Relaxed surfaces of NNb2In7 (P-3m1)

Miller indices refer to the conventional cell with roughly a = 3.2 Å, c = 24.0 Å. A slab's termination, or an adsorbate's site, needn't be the most stable one. Unless it was free, the lattice is the bulk crystal's, which may come from another functional.

A (0001) slab (7 In, 1 N and 2 Nb atoms), relaxed in r2SCAN with the first 6 atoms held:
10
Lattice="3.2274 0 0 -1.6137 2.795 0 0 0 36.0491" pbc="T T F"
In 0 1.863 13.067
In 0 1.863 15.972
Nb 1.614 0.932 18.353
N 0 0 19.484
Nb 0 1.863 20.615
In 1.614 0.932 22.996
In 0 0 7.446
In 1.614 0.932 10.294
In 1.614 0.932 25.877
In 0 1.863 28.637

A (0001) slab (7 In, 1 N and 2 Nb atoms), relaxed in r2SCAN with the first 6 atoms held:
10
Lattice="3.2274 0 0 -1.6137 2.795 0 0 0 36.2099" pbc="T T F"
In 1.614 0.932 13.228
In 0 1.863 15.986
In 0 1.863 18.891
Nb 1.614 0.932 21.272
N 0 0 22.403
Nb 0 1.863 23.534
In 0 1.863 7.535
In 0 0 10.354
In 1.614 0.932 25.925
In 1.614 0.932 28.826
